Relaxed structures: Sr3SbBr3

In Sr3SbBr3, one Sb atom in 4 was replaced by Sn or Bi. All runs used one cell of 28 atoms, in which the atoms and the lattice relaxed.

Sn substituting for Sb in Sr3SbBr3 (Pm-3m), 1 in 4, spin-polarized, relaxed in r2SCAN (VASP):
{"group": "Im-3m", "cell": {"a": 12.883}, "sites": [["Br", "24h", 0, 0.2507, 0.2507], ["Sb", "6b", 0, 0, 0.5], ["Sn", "2a", 0, 0, 0], ["Sr", "12d", 0, 0.25, 0.5], ["Sr", "12e", 0, 0, 0.2505]]}

Sn substituting for Sb in Sr3SbBr3 (Pm-3m), 1 in 4, spin-polarized, relaxed in PBEsol (VASP):
{"group": "Im-3m", "cell": {"a": 12.717}, "sites": [["Br", "24h", 0, 0.2508, 0.2508], ["Sb", "6b", 0, 0, 0.5], ["Sn", "2a", 0, 0, 0], ["Sr", "12d", 0, 0.25, 0.5], ["Sr", "12e", 0, 0, 0.2501]]}

Bi substituting for Sb in Sr3SbBr3 (Pm-3m), 1 in 4, relaxed in r2SCAN (VASP):
{"group": "Im-3m", "cell": {"a": 12.891}, "sites": [["Bi", "2a", 0, 0, 0], ["Br", "24h", 0, 0.2503, 0.2503], ["Sb", "6b", 0, 0, 0.5], ["Sr", "12d", 0, 0.25, 0.5], ["Sr", "12e", 0, 0, 0.2514]]}

Bi substituting for Sb in Sr3SbBr3 (Pm-3m), 1 in 4, relaxed in PBEsol (VASP):
{"group": "Im-3m", "cell": {"a": 12.731}, "sites": [["Bi", "2a", 0, 0, 0], ["Br", "24h", 0, 0.2503, 0.2503], ["Sb", "6b", 0, 0, 0.5], ["Sr", "12d", 0, 0.25, 0.5], ["Sr", "12e", 0, 0, 0.2515]]}
